Relaxed structures from a DFT study of acetone adsorbed on bare α-MoO3(010)

They can include metastable forms and reference structures, such as a clean host or a free molecule. Learned potentials proposed many of the starting structures, and made any amorphous part.

A slab (C3H6Mo18O55), relaxed in r2SCAN+rVV10 with the first 27 atoms held:
82
Lattice="11.0355 0 0 0 11.7096 0 0 0 27" pbc="T T F"
O 2.753 3.767 5
O 6.432 3.767 5
O 10.111 3.767 5
O 2.753 7.671 5
O 6.432 7.671 5
O 10.111 7.671 5
O 2.753 11.574 5
O 6.432 11.574 5
O 10.111 11.574 5
Mo 2.754 3.602 6.657
Mo 6.432 3.602 6.657
Mo 10.111 3.602 6.657
Mo 2.754 7.505 6.657
Mo 6.432 7.505 6.657
Mo 10.111 7.505 6.657
Mo 2.754 11.409 6.657
Mo 6.432 11.409 6.657
Mo 10.111 11.409 6.657
O 2.754 1.868 6.876
O 6.432 1.868 6.876
O 10.111 1.868 6.876
O 2.754 5.771 6.876
O 6.432 5.771 6.876
O 10.111 5.771 6.876
O 2.754 9.674 6.876
O 6.432 9.674 6.876
O 10.111 9.674 6.876
O 0.921 0 7.206
O 4.587 0 7.206
O 0.918 3.895 7.198
O 4.59 3.895 7.198
O 8.272 3.902 7.188
O 0.914 7.804 7.192
O 4.593 7.804 7.192
O 8.271 7.803 7.194
O 8.271 11.707 7.178
O 6.438 3.905 9.013
O 10.106 3.905 9.012
O 2.754 7.797 9.019
O 6.432 7.796 9.029
O 10.111 7.796 9.029
O 6.44 11.701 8.988
O 10.103 11.701 8.988
O 2.754 3.888 9.082
O 2.754 11.707 9.088
O 8.271 2.029 9.328
O 0.923 5.925 9.312
O 4.585 5.925 9.311
O 8.272 5.934 9.345
O 0.915 9.825 9.331
O 4.593 9.825 9.332
O 8.271 9.829 9.329
O 0.878 2.029 9.379
O 4.631 2.03 9.38
Mo 8.271 0.294 9.54
Mo 0.9 0.294 9.575
Mo 4.608 0.295 9.578
Mo 0.907 4.196 9.581
Mo 4.601 4.197 9.58
Mo 8.272 4.198 9.556
Mo 0.915 8.093 9.554
Mo 4.592 8.093 9.554
Mo 8.271 8.097 9.562
O 0.733 0.062 11.218
O 4.777 0.062 11.219
O 8.271 0.122 11.199
O 8.273 4.022 11.214
O 0.801 4.101 11.241
O 4.704 4.103 11.241
O 0.925 7.924 11.215
O 4.582 7.924 11.215
O 8.271 7.944 11.223
O 2.757 2.017 11.581
C 2.741 1.954 12.797
H 2.668 11.514 12.856
H 2.891 4.075 13.072
C 2.807 0.644 13.529
C 2.645 3.188 13.647
H 3.789 0.565 14.003
H 1.614 3.274 14.003
H 2.065 0.616 14.329
H 3.282 3.108 14.529

A slab (C3H6Mo18O55), relaxed in r2SCAN+rVV10 with the first 27 atoms held:
82
Lattice="11.0355 0 0 0 11.7096 0 0 0 27" pbc="T T F"
O 2.753 3.767 5
O 6.432 3.767 5
O 10.111 3.767 5
O 2.753 7.671 5
O 6.432 7.671 5
O 10.111 7.671 5
O 2.753 11.574 5
O 6.432 11.574 5
O 10.111 11.574 5
Mo 2.754 3.602 6.657
Mo 6.432 3.602 6.657
Mo 10.111 3.602 6.657
Mo 2.754 7.505 6.657
Mo 6.432 7.505 6.657
Mo 10.111 7.505 6.657
Mo 2.754 11.409 6.657
Mo 6.432 11.409 6.657
Mo 10.111 11.409 6.657
O 2.754 1.868 6.876
O 6.432 1.868 6.876
O 10.111 1.868 6.876
O 2.754 5.771 6.876
O 6.432 5.771 6.876
O 10.111 5.771 6.876
O 2.754 9.674 6.876
O 6.432 9.674 6.876
O 10.111 9.674 6.876
O 0.909 -0.001 7.205
O 8.277 -0.001 7.204
O 0.911 3.895 7.198
O 4.593 3.902 7.187
O 8.275 3.895 7.197
O 0.915 7.804 7.192
O 4.593 7.803 7.194
O 8.271 7.805 7.192
O 4.593 11.707 7.18
O 2.76 3.906 9.01
O 6.426 3.906 9.009
O 2.754 7.798 9.029
O 6.432 7.798 9.029
O 10.111 7.799 9.019
O 2.76 11.701 8.994
O 6.425 11.701 8.992
O 10.111 0.001 9.082
O 10.111 3.892 9.084
O 4.593 2.03 9.33
O 0.907 5.927 9.31
O 4.593 5.936 9.346
O 8.278 5.928 9.31
O 0.913 9.826 9.334
O 4.593 9.83 9.331
O 8.272 9.826 9.333
O 0.949 2.031 9.378
O 8.236 2.031 9.379
Mo 4.592 0.294 9.543
Mo 0.926 0.296 9.576
Mo 8.257 0.296 9.576
Mo 0.924 4.198 9.58
Mo 4.593 4.199 9.555
Mo 8.262 4.198 9.579
Mo 0.914 8.095 9.555
Mo 4.593 8.098 9.563
Mo 8.273 8.094 9.555
O 1.074 0.068 11.221
O 4.593 0.123 11.202
O 8.108 0.068 11.22
O 4.592 4.023 11.214
O 1.037 4.105 11.24
O 8.15 4.104 11.239
O 0.904 7.923 11.215
O 4.593 7.944 11.224
O 8.283 7.924 11.215
O 10.109 2.056 11.601
C 10.105 2.034 12.818
H 10.194 11.601 12.939
H 10.006 4.168 13.004
C 10.042 0.747 13.59
C 10.16 3.296 13.63
H 9.055 0.672 14.057
H 0.11 3.362 14.1
H 10.779 0.744 14.395
H 9.424 3.269 14.436

A slab (C3H6Mo18O55), relaxed in r2SCAN+rVV10 with the first 27 atoms held:
82
Lattice="11.0355 0 0 0 11.7096 0 0 0 27" pbc="T T F"
O 2.753 3.767 5
O 6.432 3.767 5
O 10.111 3.767 5
O 2.753 7.671 5
O 6.432 7.671 5
O 10.111 7.671 5
O 2.753 11.574 5
O 6.432 11.574 5
O 10.111 11.574 5
Mo 2.754 3.602 6.657
Mo 6.432 3.602 6.657
Mo 10.111 3.602 6.657
Mo 2.754 7.505 6.657
Mo 6.432 7.505 6.657
Mo 10.111 7.505 6.657
Mo 2.754 11.409 6.657
Mo 6.432 11.409 6.657
Mo 10.111 11.409 6.657
O 2.754 1.868 6.876
O 6.432 1.868 6.876
O 10.111 1.868 6.876
O 2.754 5.771 6.876
O 6.432 5.771 6.876
O 10.111 5.771 6.876
O 2.754 9.674 6.876
O 6.432 9.674 6.876
O 10.111 9.674 6.876
O 0.918 0 7.17
O 8.268 0 7.17
O 0.914 3.901 7.194
O 4.593 3.893 7.198
O 8.272 3.901 7.193
O 0.916 7.799 7.195
O 4.593 7.812 7.204
O 8.271 7.798 7.194
O 4.593 11.703 7.261
O 2.733 0.005 8.968
O 6.453 0.007 8.968
O 2.756 3.886 9.022
O 6.43 3.884 9.023
O 10.111 3.911 9.041
O 2.759 7.804 9.019
O 6.427 7.802 9.018
O 10.111 7.783 9.037
O 10.111 11.706 8.956
O 0.908 2.039 9.341
O 8.279 2.039 9.343
O 0.93 5.922 9.344
O 4.593 5.918 9.265
O 8.256 5.921 9.343
O 0.908 9.821 9.324
O 8.278 9.821 9.322
O 4.589 1.987 9.352
Mo 0.911 0.296 9.536
Mo 8.275 0.296 9.536
Mo 4.593 4.196 9.529
O 4.596 9.829 9.466
Mo 4.593 0.268 9.629
Mo 0.917 4.186 9.571
Mo 8.27 4.185 9.571
Mo 0.914 8.094 9.561
Mo 4.593 8.077 9.553
Mo 8.271 8.094 9.56
O 0.796 0.105 11.187
O 8.387 0.102 11.186
O 3.529 0.156 11.231
O 5.656 0.18 11.231
O 0.931 4.031 11.231
O 8.257 4.032 11.231
O 4.594 4.082 11.197
O 4.592 7.788 11.199
O 0.93 7.941 11.222
O 8.254 7.941 11.221
C 4.593 0.131 12.17
H 4.63 9.697 12.289
H 4.561 2.265 12.441
C 4.577 1.363 13.046
C 4.609 10.554 12.956
H 3.716 10.498 13.579
H 5.491 10.531 13.596
H 3.692 1.34 13.682
H 5.468 1.367 13.674

A slab (C3H6Mo18O55), relaxed in r2SCAN+rVV10 with the first 27 atoms held:
82
Lattice="11.0355 0 0 0 11.7096 0 0 0 27" pbc="T T F"
O 2.753 3.767 5
O 6.432 3.767 5
O 10.111 3.767 5
O 2.753 7.671 5
O 6.432 7.671 5
O 10.111 7.671 5
O 2.753 11.574 5
O 6.432 11.574 5
O 10.111 11.574 5
Mo 2.754 3.602 6.657
Mo 6.432 3.602 6.657
Mo 10.111 3.602 6.657
Mo 2.754 7.505 6.657
Mo 6.432 7.505 6.657
Mo 10.111 7.505 6.657
Mo 2.754 11.409 6.657
Mo 6.432 11.409 6.657
Mo 10.111 11.409 6.657
O 2.754 1.868 6.876
O 6.432 1.868 6.876
O 10.111 1.868 6.876
O 2.754 5.771 6.876
O 6.432 5.771 6.876
O 10.111 5.771 6.876
O 2.754 9.674 6.876
O 6.432 9.674 6.876
O 10.111 9.674 6.876
O 0.91 0 7.204
O 8.276 -0.001 7.203
O 0.912 3.894 7.197
O 4.593 3.901 7.192
O 8.274 3.894 7.196
O 0.915 7.805 7.191
O 4.593 7.803 7.194
O 8.271 7.805 7.19
O 4.593 11.707 7.182
O 2.758 3.905 9.02
O 6.428 3.904 9.02
O 2.755 7.797 9.027
O 6.431 7.797 9.027
O 10.111 7.797 9.018
O 2.761 11.699 8.999
O 6.425 11.699 9
O 10.111 0.007 9.075
O 10.111 3.885 9.081
O 4.593 2.028 9.331
O 0.907 5.927 9.302
O 4.593 5.933 9.348
O 8.279 5.926 9.302
O 0.913 9.824 9.327
O 4.593 9.83 9.334
O 8.273 9.825 9.331
O 0.953 2.031 9.384
O 8.234 2.031 9.381
Mo 4.593 0.293 9.547
Mo 0.926 0.294 9.575
Mo 8.26 0.295 9.574
Mo 0.921 4.2 9.581
Mo 4.593 4.196 9.559
Mo 8.265 4.199 9.582
Mo 0.914 8.093 9.552
Mo 4.593 8.097 9.563
Mo 8.273 8.093 9.553
O 1.041 0.056 11.22
O 4.593 0.127 11.207
O 8.146 0.063 11.22
O 4.592 4.02 11.219
O 1.001 4.12 11.244
O 8.184 4.119 11.244
O 0.907 7.923 11.212
O 4.593 7.94 11.224
O 8.279 7.92 11.213
O 10.112 2.026 11.673
C 10.126 2.065 12.889
H 1.229 2.167 13.019
H 7.993 1.954 13.074
C 0.373 1.998 13.666
C 8.859 2.183 13.688
H 8.776 3.214 14.045
H 0.453 1 14.107
H 0.367 2.711 14.493
H 8.891 1.542 14.57
